Relaxed structures from a DFT study of a free-standing 0.78 nm thick (111) film of RuAl (Pm-3m); 9 atomic layers, both faces Al-terminated, with 6.5 N atoms/nm² adsorbed in an ordered layer on the top face

They can include metastable forms, forms that only their symmetry keeps from distorting, and reference structures, such as a clean host or a free molecule. Many lattices were held, and may come from another functional.

A film (5 Al, 1 N and 4 Ru atoms), relaxed in PBEsol:
10
Lattice="4.2186 0 0 2.1093 3.6534 0 0 0 21.9" pbc="T T F"
Al 2.179 1.167 7.682
Ru 4.29 2.383 8.367
Al 2.182 3.594 9.289
Ru 2.185 1.15 10.142
Al 4.296 2.37 10.942
Ru 2.189 3.591 11.87
Al 2.192 1.116 12.64
Ru 4.303 2.31 13.689
Al 2.195 3.443 14.366
N 4.311 1.451 15.234

A film (5 Al, 1 N and 4 Ru atoms), relaxed in PBEsol:
10
Lattice="4.2186 0 0 2.1093 3.6534 0 0 0 21.9" pbc="T T F"
Al 2.226 1.28 7.703
Ru 4.334 2.498 8.39
Al 0.12 0.066 9.314
Ru 2.234 1.287 10.165
Al 4.341 2.504 10.965
Ru 0.118 0.067 11.896
Al 2.261 1.306 12.664
Ru 4.39 2.536 13.713
Al 0.245 0.144 14.394
N 5.129 2.972 15.258

A film (5 Al, 1 N and 4 Ru atoms), relaxed in PBEsol:
10
Lattice="4.2186 0 0 2.1093 3.6534 0 0 0 21.9" pbc="T T F"
Al 2.134 1.194 7.61
Ru 4.243 2.412 8.292
Al 2.133 3.629 9.212
Ru 2.137 1.192 10.081
Al 4.229 2.42 10.823
Ru 2.115 3.64 11.829
Al 2.182 1.166 12.655
Ru 4.312 2.371 13.393
Al 2.344 3.508 14.334
N 1.331 1.657 14.642

A film (5 Al, 1 N and 4 Ru atoms), relaxed in r2SCAN:
10
Lattice="4.2186 0 0 2.1093 3.6534 0 0 0 21.9" pbc="T T F"
Al 2.131 1.195 7.619
Ru 4.241 2.413 8.254
Al 2.132 3.63 9.218
Ru 2.135 1.193 10.072
Al 4.226 2.421 10.814
Ru 2.112 3.642 11.828
Al 2.183 1.165 12.653
Ru 4.316 2.369 13.41
Al 2.356 3.501 14.336
N 1.327 1.66 14.667

A film (5 Al, 1 N and 4 Ru atoms), relaxed in r2SCAN:
10
Lattice="4.2186 0 0 2.1093 3.6534 0 0 0 21.9" pbc="T T F"
Al 2.134 1.132 7.649
Ru 4.243 2.35 8.287
Al 2.13 3.57 9.25
Ru 2.127 1.136 10.094
Al 4.24 2.352 10.897
Ru 2.137 3.566 11.828
Al 2.104 1.15 12.594
Ru 4.184 2.384 13.684
Al 6.232 3.637 14.319
N 3.428 2.821 15.219
